Relaxed structures from a DFT study of Ni(acac)2 adsorbed on Al/Ni-terminated NiAl(110) precovered with 1.2 acac per nm²

They can include metastable forms and reference structures, such as a clean host or a free molecule. Learned potentials proposed many of the starting structures, and made any amorphous part.

A slab (Al56C20H28Ni57O8, net moment 1.3 μB), relaxed in rev-vdW-DF2 with the first 56 atoms held:
169
Lattice="14.112 0 0 -4.704 11.6418 0 0 0 27.5" pbc="T T F"
Ni 0 0 6
Ni 7.056 0 6
Al 4.704 0.832 6
Al 11.76 0.832 6
Ni 2.352 1.663 6
Ni 9.408 1.663 6
Al 0 2.495 6
Al 7.056 2.495 6
Ni 4.704 3.326 6
Ni 11.76 3.326 6
Al 2.352 4.158 6
Al 9.408 4.158 6
Ni 0 4.989 6
Ni 7.056 4.989 6
Al -2.352 5.821 6
Al 4.704 5.821 6
Ni 2.352 6.652 6
Ni 9.408 6.652 6
Al 0 7.484 6
Al 7.056 7.484 6
Ni -2.352 8.316 6
Ni 4.704 8.316 6
Al 2.352 9.147 6
Al 9.408 9.147 6
Ni 0 9.979 6
Ni 7.056 9.979 6
Al -2.352 10.81 6
Al 4.704 10.81 6
Ni 3.528 0 8.037
Ni 10.584 0 8.037
Al 1.176 0.832 8.037
Al 8.232 0.832 8.037
Ni 5.88 1.663 8.037
Ni 12.936 1.663 8.037
Al 3.528 2.495 8.037
Al 10.584 2.495 8.037
Ni 1.176 3.326 8.037
Ni 8.232 3.326 8.037
Al -1.176 4.158 8.037
Al 5.88 4.158 8.037
Ni 3.528 4.989 8.037
Ni 10.584 4.989 8.037
Al 1.176 5.821 8.037
Al 8.232 5.821 8.037
Ni -1.176 6.652 8.037
Ni 5.88 6.652 8.037
Al 3.528 7.484 8.037
Al 10.584 7.484 8.037
Ni 1.176 8.316 8.037
Ni 8.232 8.316 8.037
Al -1.176 9.147 8.037
Al 5.88 9.147 8.037
Ni -3.528 9.979 8.037
Ni 3.528 9.979 8.037
Al 1.176 10.81 8.037
Al 8.232 10.81 8.037
Ni 7.057 0.008 10.021
Al -0.014 2.495 10.02
Al 4.716 5.819 10.012
Ni -2.354 8.303 10.023
Al 9.413 9.149 10.035
Ni -0.001 9.978 10.003
Ni 7.058 9.983 10.007
Al 4.701 10.81 10.034
Ni 0.027 0.011 10.069
Al 4.702 0.828 10.056
Al 11.762 0.826 10.06
Ni 2.342 1.653 10.149
Ni 9.427 1.681 10.088
Al 7.067 2.506 10.061
Ni 4.698 3.312 10.053
Ni 11.738 3.312 10.058
Al 2.347 4.157 10.074
Al 9.412 4.161 10.063
Ni 0 5.007 10.058
Ni 7.082 5.004 10.057
Al 11.746 5.808 10.063
Ni 9.392 6.639 10.093
Ni 2.355 6.662 10.134
Al 0 7.484 10.054
Al 7.059 7.494 10.059
Ni 4.679 8.303 10.062
Al 2.354 9.156 10.059
Al -2.353 10.8 10.063
Ni 12.967 1.664 11.944
Ni 1.112 3.28 11.917
Ni 3.581 5.041 11.906
Ni 5.848 6.645 11.926
Ni -1.18 6.655 11.948
Ni 1.171 8.332 11.935
Ni -1.175 11.624 11.946
Ni 5.858 11.625 11.946
Ni 5.883 1.658 11.952
Ni 8.271 3.362 11.992
Ni 10.548 4.962 12.016
Ni 8.26 8.341 11.951
Ni -3.541 9.955 11.958
Ni 3.542 9.998 11.957
Al 5.898 9.151 12.132
Al 8.214 10.808 12.146
Al 8.211 0.83 12.157
Al -1.201 4.152 12.167
Al 5.902 4.159 12.159
Al 10.604 7.48 12.175
Al -1.171 9.146 12.184
Al 1.172 10.809 12.182
Al 3.552 2.527 12.302
Al 10.623 2.463 12.408
Al 1.171 5.788 12.357
Al 8.186 5.871 12.412
Al 3.543 7.507 12.433
Al 1.169 0.806 12.463
O 3.334 2.551 14.097
Ni 9.361 4.128 14.163
O 1.174 5.81 14.206
O 1.236 0.642 14.294
O 10.469 2.457 14.309
O 8.306 5.856 14.295
O 3.423 7.525 14.285
H 11.662 0.077 14.643
H 7.051 8.232 14.758
H -1.311 6.38 15.042
H 5.966 6.862 14.989
H 3.366 10.09 15.024
C 10.253 1.551 15.247
O 7.825 3.316 15.236
C 0.791 6.525 15.206
C 2.756 8.081 15.237
C 2.986 2.847 15.294
H 3.294 4.942 15.274
H 5.929 1.364 15.445
C 8.025 6.459 15.429
C 6.843 7.372 15.421
C 11.426 0.678 15.542
C 1.4 0.926 15.531
H 12.305 1.312 15.734
C 1.521 7.613 15.71
C 7.866 2.178 15.769
H 4.708 4.021 15.791
O 10.4 4.697 15.834
C -0.532 6.157 15.797
C 3.367 9.318 15.82
C 9.047 1.376 15.893
C 3.611 4.077 15.881
C 2.105 2.039 16.027
H -0.586 5.07 15.965
H 4.423 9.137 16.073
H 9.237 11.227 16.13
C 6.568 1.625 16.307
H 11.242 0.012 16.395
H 6.612 7.735 16.431
H -3.238 10.698 16.531
C -3.902 11.579 16.496
H 8.989 0.526 16.574
C 8.78 6.289 16.573
H 1.083 8.148 16.552
C 9.944 5.472 16.713
H -0.754 6.7 16.724
H 2.824 9.693 16.697
H 6.711 0.727 16.922
H 6.041 2.396 16.887
H 3.325 4.238 16.929
H 2.007 2.25 17.092
H 0.708 0.342 17.511
H 8.465 6.852 17.452
H 11.52 4.838 18.031
C 10.676 5.536 18.038
H 11.043 6.556 18.229
H 9.994 5.278 18.863

A slab (Al56C20H28Ni57O8, net moment 1.3 μB), relaxed in rev-vdW-DF2 with the first 56 atoms held:
169
Lattice="14.112 0 0 -4.704 11.6418 0 0 0 27.5" pbc="T T F"
Ni 0 0 6
Ni 7.056 0 6
Al 4.704 0.832 6
Al 11.76 0.832 6
Ni 2.352 1.663 6
Ni 9.408 1.663 6
Al 0 2.495 6
Al 7.056 2.495 6
Ni 4.704 3.326 6
Ni 11.76 3.326 6
Al 2.352 4.158 6
Al 9.408 4.158 6
Ni 0 4.989 6
Ni 7.056 4.989 6
Al -2.352 5.821 6
Al 4.704 5.821 6
Ni 2.352 6.652 6
Ni 9.408 6.652 6
Al 0 7.484 6
Al 7.056 7.484 6
Ni -2.352 8.316 6
Ni 4.704 8.316 6
Al 2.352 9.147 6
Al 9.408 9.147 6
Ni 0 9.979 6
Ni 7.056 9.979 6
Al -2.352 10.81 6
Al 4.704 10.81 6
Ni 3.528 0 8.037
Ni 10.584 0 8.037
Al 1.176 0.832 8.037
Al 8.232 0.832 8.037
Ni 5.88 1.663 8.037
Ni 12.936 1.663 8.037
Al 3.528 2.495 8.037
Al 10.584 2.495 8.037
Ni 1.176 3.326 8.037
Ni 8.232 3.326 8.037
Al -1.176 4.158 8.037
Al 5.88 4.158 8.037
Ni 3.528 4.989 8.037
Ni 10.584 4.989 8.037
Al 1.176 5.821 8.037
Al 8.232 5.821 8.037
Ni -1.176 6.652 8.037
Ni 5.88 6.652 8.037
Al 3.528 7.484 8.037
Al 10.584 7.484 8.037
Ni 1.176 8.316 8.037
Ni 8.232 8.316 8.037
Al -1.176 9.147 8.037
Al 5.88 9.147 8.037
Ni -3.528 9.979 8.037
Ni 3.528 9.979 8.037
Al 1.176 10.81 8.037
Al 8.232 10.81 8.037
Ni 7.036 0.025 10.025
Al 11.757 0.831 10.044
Al -0.009 2.509 10.034
Al 7.076 2.527 10.033
Al 2.34 4.155 10.049
Ni -0.006 5.009 10.025
Ni 7.099 4.992 10.027
Al 4.708 5.8 10.024
Al 7.078 7.5 10.023
Ni -2.358 8.287 10.005
Al 9.4 9.149 10.03
Ni 7.028 9.985 10.025
Al -2.373 10.784 10.017
Ni 0.003 0.012 10.072
Al 4.682 0.843 10.066
Ni 2.324 1.658 10.125
Ni 9.428 1.686 10.08
Ni 4.686 3.321 10.056
Ni 11.739 3.315 10.072
Al 9.421 4.165 10.059
Al 11.761 5.809 10.074
Ni 9.409 6.64 10.077
Ni 2.359 6.684 10.093
Al 0.027 7.503 10.111
Ni 4.71 8.304 10.084
Al 2.353 9.152 10.114
Ni 0.043 9.988 10.136
Al 4.673 10.806 10.063
Ni 5.983 6.581 11.847
Ni 10.58 0.005 11.935
Ni 12.948 1.677 11.931
Ni 5.879 1.77 11.91
Ni 1.148 3.297 11.944
Ni 3.531 4.952 11.947
Ni 8.236 8.339 11.948
Ni -3.572 9.97 11.943
Ni -1.299 11.62 11.894
Ni 8.274 3.407 12.002
Ni 10.552 4.962 12.012
Ni -1.181 6.637 11.988
Ni 3.332 10.25 12.029
Al 8.197 0.957 12.15
Al -1.238 9.128 12.097
Al -1.172 4.161 12.191
Al 5.896 4.185 12.174
Al 1.175 5.762 12.171
Al 3.642 7.366 12.184
Al 10.598 7.49 12.17
Ni 1.266 8.267 12.182
Al 5.855 9.128 12.215
Al 8.181 10.806 12.158
Al 3.524 2.501 12.4
Al 10.629 2.467 12.434
Al 1.063 11.023 12.355
Al 1.114 0.823 12.487
Al 8.238 5.875 12.458
O 4.525 8.476 13.477
C 3.474 9.454 13.82
C 2.243 8.635 14.073
O 0.781 10.53 14.105
O 3.397 2.277 14.217
Ni 9.404 4.192 14.174
O 1.101 0.638 14.324
O 10.47 2.457 14.305
C 0.99 9.229 14.329
O 8.319 5.89 14.357
H 2.417 7.686 14.607
H 7.448 8.471 14.611
H 11.936 0.237 14.781
H 4.86 10.81 14.785
H 5.886 1.598 14.894
H -1.045 8.809 14.936
C 3.918 10.286 15.007
C 3.797 1.544 15.196
H 12.864 1.682 15.157
H 0.105 7.469 15.23
C -0.013 8.561 15.229
H -3.666 9.754 15.191
H 3.154 11.041 15.247
C 1.754 0.102 15.299
C 8.472 6.763 15.335
O 10.834 4.919 15.403
H 6.391 7.283 15.379
C 12.01 1.076 15.497
C 10.756 1.884 15.456
C 7.374 7.767 15.466
C 3.014 0.516 15.744
C 5.171 1.82 15.712
O 8.284 3.524 15.762
H 5.291 2.892 15.93
H 4.068 9.636 15.893
C -3.62 10.566 15.943
C 10.714 5.937 16.131
C 9.575 6.802 16.165
H 9.45 10.813 16.196
H 0.141 8.943 16.256
H 7.444 8.334 16.404
H 12.201 0.687 16.506
H 5.425 1.217 16.592
C 9.944 2.006 16.565
H -1.258 11.607 16.579
C 8.733 2.759 16.654
H -1.336 5.779 16.7
H -3.091 10.209 16.836
H 9.583 7.59 16.918
C -2.258 6.239 17.077
H -2.114 7.32 17.215
H 10.255 1.463 17.459
C 7.943 2.639 17.94
H 7.083 3.318 17.916
H 7.59 1.605 18.08
H 11.63 5.802 18.064
H 8.58 2.881 18.804

A slab (Al56C20H28Ni57O8, net moment 1.3 μB), relaxed in rev-vdW-DF2 with the first 56 atoms held:
169
Lattice="14.112 0 0 -4.704 11.6418 0 0 0 27.5" pbc="T T F"
Ni 0 0 6
Ni 7.056 0 6
Al 4.704 0.832 6
Al 11.76 0.832 6
Ni 2.352 1.663 6
Ni 9.408 1.663 6
Al 0 2.495 6
Al 7.056 2.495 6
Ni 4.704 3.326 6
Ni 11.76 3.326 6
Al 2.352 4.158 6
Al 9.408 4.158 6
Ni 0 4.989 6
Ni 7.056 4.989 6
Al -2.352 5.821 6
Al 4.704 5.821 6
Ni 2.352 6.652 6
Ni 9.408 6.652 6
Al 0 7.484 6
Al 7.056 7.484 6
Ni -2.352 8.316 6
Ni 4.704 8.316 6
Al 2.352 9.147 6
Al 9.408 9.147 6
Ni 0 9.979 6
Ni 7.056 9.979 6
Al -2.352 10.81 6
Al 4.704 10.81 6
Ni 3.528 0 8.037
Ni 10.584 0 8.037
Al 1.176 0.832 8.037
Al 8.232 0.832 8.037
Ni 5.88 1.663 8.037
Ni 12.936 1.663 8.037
Al 3.528 2.495 8.037
Al 10.584 2.495 8.037
Ni 1.176 3.326 8.037
Ni 8.232 3.326 8.037
Al -1.176 4.158 8.037
Al 5.88 4.158 8.037
Ni 3.528 4.989 8.037
Ni 10.584 4.989 8.037
Al 1.176 5.821 8.037
Al 8.232 5.821 8.037
Ni -1.176 6.652 8.037
Ni 5.88 6.652 8.037
Al 3.528 7.484 8.037
Al 10.584 7.484 8.037
Ni 1.176 8.316 8.037
Ni 8.232 8.316 8.037
Al -1.176 9.147 8.037
Al 5.88 9.147 8.037
Ni -3.528 9.979 8.037
Ni 3.528 9.979 8.037
Al 1.176 10.81 8.037
Al 8.232 10.81 8.037
Al 4.708 0.849 10.043
Al -0.023 2.478 10.044
Al 7.068 2.488 10.027
Al 2.363 4.138 10.038
Al 4.73 5.844 10.012
Ni 9.402 6.642 9.988
Al 7.042 7.488 10.031
Ni 4.675 8.338 10.041
Al 9.393 9.132 10.031
Ni -0.022 9.996 10.032
Al -2.369 10.827 10.046
Ni 2.353 11.636 10.026
Ni 9.369 11.628 10.048
Al 11.75 0.835 10.064
Ni 2.355 1.677 10.059
Ni 9.423 1.676 10.074
Ni 4.738 3.315 10.073
Ni 11.74 3.321 10.082
Al 9.412 4.161 10.052
Ni 0.011 5.01 10.075
Ni 7.045 4.976 10.053
Al -2.314 5.85 10.09
Ni 2.366 6.65 10.066
Al 0.004 7.482 10.116
Al 2.324 9.143 10.091
Ni 7.045 9.992 10.095
Al 4.703 10.825 10.067
Ni -2.296 8.347 10.161
Ni 3.68 4.913 11.836
Ni 3.504 0.089 11.932
Ni 5.901 1.73 11.941
Ni 1.172 3.277 11.935
Ni 8.199 3.321 11.932
Ni 10.588 4.998 11.944
Ni 5.882 6.657 11.949
Ni 8.181 8.304 11.943
Ni -3.606 9.99 11.909
Ni 10.598 0.041 12.008
Ni 12.895 1.619 12.006
Ni 0.948 8.587 12.042
Ni 3.529 9.998 11.971
Al -1.163 4.103 12.14
Al 8.249 5.827 12.133
Al 10.523 7.471 12.08
Al 1.146 0.813 12.173
Al 8.217 0.84 12.195
Al 1.316 5.695 12.155
Ni -1.073 6.573 12.186
Al 3.528 7.454 12.224
Al 5.831 9.14 12.191
Al 1.146 10.942 12.178
Al 3.525 2.493 12.446
Al 10.53 2.539 12.415
Al -1.295 9.357 12.442
Al 8.223 10.777 12.442
Al 5.942 4.175 12.53
O 2.191 6.809 13.452
C 1.127 7.768 13.816
C -0.077 6.915 14.071
O -1.634 8.739 14.145
Ni 11.734 0.837 14.163
O 10.687 2.574 14.289
O 3.612 2.701 14.274
C -1.351 7.449 14.349
O 8.09 10.78 14.341
O 5.918 4.353 14.371
H 0.134 5.965 14.589
H 8.976 8.231 14.613
H 9.238 4.797 14.727
H 1.109 3.453 14.806
H 2.492 9.144 14.779
H 10.77 6.819 14.926
C 1.571 8.589 15.01
H 5.959 6.92 15.131
H 8.298 3.375 15.158
C 3.185 3.501 15.187
C 5.234 4.94 15.293
H -2.057 5.637 15.301
C -2.299 6.707 15.251
H 0.789 9.314 15.283
C 7.912 9.913 15.322
O 10.264 0.128 15.36
C 10.408 3.159 15.434
H 9.993 9.411 15.441
C 9.164 3.982 15.469
C 9.01 8.918 15.483
C 1.788 3.269 15.665
C 3.947 4.562 15.699
O 12.852 1.48 15.765
H 1.641 2.21 15.928
C 5.891 6.137 15.913
H 1.757 7.924 15.879
C 6.788 9.87 16.12
C 5.646 10.731 16.062
H 6.925 5.895 16.201
H -2.216 7.142 16.264
H 8.908 8.337 16.409
C 11.217 3.037 16.547
H 1.509 3.916 16.506
H 8.988 4.401 16.468
H 3.489 5.159 16.488
H 3.591 10.973 16.63
C 12.411 2.258 16.651
H 5.339 6.53 16.776
H 6.759 9.075 16.867
H 4.232 9.313 16.893
C 4.465 10.387 16.94
H 10.909 3.589 17.435
H -0.071 1.672 17.927
C -0.922 2.362 17.945
H 4.702 10.629 17.989
H -0.558 3.39 18.096
H 12.541 2.122 18.801

A slab (Al56C20H28Ni57O8, net moment 1.3 μB), relaxed in rev-vdW-DF2 with the first 56 atoms held:
169
Lattice="14.112 0 0 -4.704 11.6418 0 0 0 27.5" pbc="T T F"
Ni 0 0 6
Ni 7.056 0 6
Al 4.704 0.832 6
Al 11.76 0.832 6
Ni 2.352 1.663 6
Ni 9.408 1.663 6
Al 0 2.495 6
Al 7.056 2.495 6
Ni 4.704 3.326 6
Ni 11.76 3.326 6
Al 2.352 4.158 6
Al 9.408 4.158 6
Ni 0 4.989 6
Ni 7.056 4.989 6
Al -2.352 5.821 6
Al 4.704 5.821 6
Ni 2.352 6.652 6
Ni 9.408 6.652 6
Al 0 7.484 6
Al 7.056 7.484 6
Ni -2.352 8.316 6
Ni 4.704 8.316 6
Al 2.352 9.147 6
Al 9.408 9.147 6
Ni 0 9.979 6
Ni 7.056 9.979 6
Al -2.352 10.81 6
Al 4.704 10.81 6
Ni 3.528 0 8.037
Ni 10.584 0 8.037
Al 1.176 0.832 8.037
Al 8.232 0.832 8.037
Ni 5.88 1.663 8.037
Ni 12.936 1.663 8.037
Al 3.528 2.495 8.037
Al 10.584 2.495 8.037
Ni 1.176 3.326 8.037
Ni 8.232 3.326 8.037
Al -1.176 4.158 8.037
Al 5.88 4.158 8.037
Ni 3.528 4.989 8.037
Ni 10.584 4.989 8.037
Al 1.176 5.821 8.037
Al 8.232 5.821 8.037
Ni -1.176 6.652 8.037
Ni 5.88 6.652 8.037
Al 3.528 7.484 8.037
Al 10.584 7.484 8.037
Ni 1.176 8.316 8.037
Ni 8.232 8.316 8.037
Al -1.176 9.147 8.037
Al 5.88 9.147 8.037
Ni -3.528 9.979 8.037
Ni 3.528 9.979 8.037
Al 1.176 10.81 8.037
Al 8.232 10.81 8.037
Ni 7.058 0.008 10.021
Al -0.014 2.495 10.02
Al 4.716 5.819 10.012
Ni -2.354 8.303 10.023
Al 9.412 9.148 10.035
Ni 0 9.977 10.003
Ni 7.058 9.982 10.007
Al 4.701 10.81 10.034
Ni 0.027 0.01 10.069
Al 4.703 0.828 10.056
Al 11.762 0.826 10.06
Ni 2.342 1.652 10.149
Ni 9.427 1.68 10.087
Al 7.067 2.506 10.062
Ni 4.698 3.312 10.053
Ni 11.738 3.312 10.059
Al 2.348 4.157 10.074
Al 9.413 4.161 10.062
Ni 0.001 5.007 10.057
Ni 7.083 5.004 10.058
Al 11.746 5.808 10.063
Ni 9.393 6.639 10.092
Ni 2.355 6.662 10.134
Al 0 7.484 10.053
Al 7.059 7.494 10.059
Ni 4.68 8.303 10.062
Al 2.354 9.156 10.06
Al -2.352 10.799 10.064
Ni 12.968 1.663 11.942
Ni 1.112 3.28 11.917
Ni 3.583 5.042 11.906
Ni 5.848 6.645 11.926
Ni -1.178 6.655 11.948
Ni 1.17 8.331 11.935
Ni -1.173 11.624 11.945
Ni 5.858 11.625 11.947
Ni 5.883 1.657 11.953
Ni 8.273 3.361 11.993
Ni 10.548 4.962 12.015
Ni 8.26 8.339 11.952
Ni -3.541 9.953 11.958
Ni 3.542 9.998 11.958
Al 5.899 9.15 12.134
Al 8.214 10.807 12.146
Al 8.213 0.831 12.159
Al -1.2 4.153 12.166
Al 5.902 4.158 12.158
Al 10.604 7.479 12.176
Al -1.171 9.146 12.184
Al 1.173 10.808 12.182
Al 3.552 2.527 12.299
Al 10.625 2.463 12.407
Al 1.172 5.788 12.36
Al 8.186 5.869 12.412
Al 3.543 7.508 12.431
Al 1.169 0.805 12.456
O 3.33 2.557 14.091
Ni 9.368 4.127 14.161
O 1.179 5.8 14.21
O 1.244 0.636 14.284
O 10.495 2.468 14.309
O 8.297 5.845 14.295
O 3.421 7.525 14.283
H 11.733 0.116 14.657
H 6.984 8.189 14.773
H 5.931 6.793 14.983
H 3.357 10.092 15.014
H -1.305 6.345 15.068
O 7.849 3.298 15.243
C 0.798 6.512 15.213
C 2.753 8.082 15.234
C 10.303 1.57 15.259
C 3.011 2.815 15.304
H 3.298 4.913 15.336
C 7.996 6.432 15.433
C 6.793 7.318 15.425
C 1.438 0.881 15.525
H 5.987 1.314 15.503
C 11.493 0.719 15.553
H 12.363 1.369 15.734
C 1.522 7.607 15.711
C 7.912 2.168 15.794
H 4.735 3.991 15.786
O 10.401 4.712 15.832
C -0.516 6.131 15.816
C 3.359 9.323 15.813
C 9.106 1.385 15.919
C 3.641 4.034 15.909
C 2.155 1.979 16.037
H -0.556 5.044 15.986
H 4.415 9.147 16.067
H 9.269 11.195 16.136
H 11.326 0.056 16.412
C 6.628 1.607 16.355
H 6.547 7.664 16.438
H -3.205 10.607 16.433
C -3.845 11.506 16.471
H 9.066 0.544 16.611
C 8.748 6.266 16.579
H 1.084 8.141 16.554
C 9.928 5.473 16.716
H -0.735 6.672 16.745
H 2.814 9.7 16.688
H 6.091 2.383 16.919
H 6.79 0.727 16.99
H 3.383 4.162 16.968
H 2.084 2.159 17.109
H 0.821 0.224 17.507
H 8.417 6.813 17.462
H 11.49 4.831 18.048
C 10.66 5.547 18.04
H 11.053 6.563 18.205
H 9.974 5.327 18.872

A slab (Al56C20H28Ni57O8), relaxed in rev-vdW-DF2 with the first 56 atoms held:
169
Lattice="14.112 0 0 -4.704 11.6418 0 0 0 27.5" pbc="T T F"
Ni 0 0 6
Ni 7.056 0 6
Al 4.704 0.832 6
Al 11.76 0.832 6
Ni 2.352 1.663 6
Ni 9.408 1.663 6
Al 0 2.495 6
Al 7.056 2.495 6
Ni 4.704 3.326 6
Ni 11.76 3.326 6
Al 2.352 4.158 6
Al 9.408 4.158 6
Ni 0 4.989 6
Ni 7.056 4.989 6
Al -2.352 5.821 6
Al 4.704 5.821 6
Ni 2.352 6.652 6
Ni 9.408 6.652 6
Al 0 7.484 6
Al 7.056 7.484 6
Ni -2.352 8.316 6
Ni 4.704 8.316 6
Al 2.352 9.147 6
Al 9.408 9.147 6
Ni 0 9.979 6
Ni 7.056 9.979 6
Al -2.352 10.81 6
Al 4.704 10.81 6
Ni 3.528 0 8.037
Ni 10.584 0 8.037
Al 1.176 0.832 8.037
Al 8.232 0.832 8.037
Ni 5.88 1.663 8.037
Ni 12.936 1.663 8.037
Al 3.528 2.495 8.037
Al 10.584 2.495 8.037
Ni 1.176 3.326 8.037
Ni 8.232 3.326 8.037
Al -1.176 4.158 8.037
Al 5.88 4.158 8.037
Ni 3.528 4.989 8.037
Ni 10.584 4.989 8.037
Al 1.176 5.821 8.037
Al 8.232 5.821 8.037
Ni -1.176 6.652 8.037
Ni 5.88 6.652 8.037
Al 3.528 7.484 8.037
Al 10.584 7.484 8.037
Ni 1.176 8.316 8.037
Ni 8.232 8.316 8.037
Al -1.176 9.147 8.037
Al 5.88 9.147 8.037
Ni -3.528 9.979 8.037
Ni 3.528 9.979 8.037
Al 1.176 10.81 8.037
Al 8.232 10.81 8.037
Al 4.717 0.836 10.048
Ni 9.414 1.662 10.04
Al 7.075 2.503 10.041
Ni 11.753 3.322 10.035
Ni -0.008 4.992 10.011
Ni 7.062 4.99 10.033
Ni 9.408 6.647 10.034
Ni 2.364 6.653 10.018
Ni 4.711 8.315 10.04
Al 9.391 9.133 10.039
Ni 7.049 9.971 10.042
Ni 0.003 0.006 10.062
Al 11.754 0.822 10.055
Ni 2.347 1.673 10.121
Al -0.006 2.489 10.064
Ni 4.695 3.321 10.066
Al 2.358 4.164 10.058
Al 9.41 4.155 10.072
Al 4.713 5.825 10.053
Al 11.751 5.812 10.058
Al 0 7.478 10.063
Al 7.058 7.482 10.069
Ni -2.342 8.316 10.071
Al 2.361 9.148 10.064
Ni 0.007 9.97 10.131
Al -2.361 10.801 10.057
Al 4.71 10.812 10.06
Ni 2.35 11.63 10.067
Ni 3.54 0.007 11.897
Ni 5.916 1.678 11.926
Ni 1.181 3.341 11.936
Ni 1.191 8.299 11.948
Ni -3.566 9.944 11.928
Ni 12.908 1.65 11.963
Ni 8.232 3.317 11.995
Ni 3.545 5.011 11.956
Ni 10.595 4.978 11.997
Ni -1.178 6.621 11.96
Ni 5.877 6.647 11.983
Ni 8.236 8.307 11.991
Ni 3.551 9.973 11.969
Ni 5.884 11.636 11.992
Al 8.252 0.831 12.179
Al 10.584 2.491 12.193
Al -1.163 4.14 12.178
Al 5.899 4.161 12.159
Al 1.185 5.816 12.18
Al 8.241 5.812 12.171
Al 3.526 7.486 12.22
Al 10.573 7.458 12.174
Al 5.883 9.141 12.219
Al 8.219 10.793 12.172
Al 1.16 0.803 12.354
Al 3.555 2.5 12.394
Al -1.186 9.117 12.377
Al 1.206 10.806 12.398
O 1.287 0.933 14.18
O 3.597 2.6 14.231
O -1.216 9.216 14.206
O 1.092 10.878 14.22
H 6.144 6.007 14.759
H 10.865 0.156 14.991
H -0.69 6.132 14.964
H -3.671 9.854 15.027
H 12.994 1.683 15.075
C 0.984 1.599 15.239
H 6.266 1.609 15.219
C -1.566 9.992 15.177
C 0.491 11.42 15.22
C 3.069 2.996 15.332
H 7.472 7.087 15.278
H 6.946 9.381 15.438
C 6.471 6.717 15.535
H 0.487 4.973 15.614
H 3.646 5.026 15.578
C 5.476 7.833 15.657
C 5.898 9.167 15.651
C -0.794 11.055 15.652
C -0.372 1.332 15.816
C 1.835 2.538 15.832
O 4.25 7.456 15.775
C -2.895 9.682 15.797
C 10.263 0.007 15.9
H 13.579 0.249 15.926
H 9.427 0.718 15.9
C 5.97 0.831 15.945
C -0.188 5.794 15.89
H 4.901 3.856 16.021
C 5.043 10.237 15.961
C 3.821 4.053 16.076
O 1.789 7.071 16.055
H -2.941 8.614 16.058
H 6.89 0.367 16.336
O 3.828 10.106 16.345
Ni 2.872 8.532 16.359
H 6.517 6.172 16.492
C 0.578 6.951 16.463
H -1.203 11.616 16.492
H -0.964 5.435 16.58
H -3.108 10.297 16.681
H 10.9 0.212 16.776
H 5.403 1.283 16.77
H -0.54 1.84 16.774
H 1.499 2.981 16.77
H 3.501 4.149 17.122
C -0.053 7.83 17.356
O 1.657 9.481 17.368
H -1.051 7.579 17.712
C 0.531 9.025 17.783
H 0.039 10.939 18.624
C -0.15 9.877 18.823
H -1.23 9.687 18.862
H 0.277 9.643 19.812
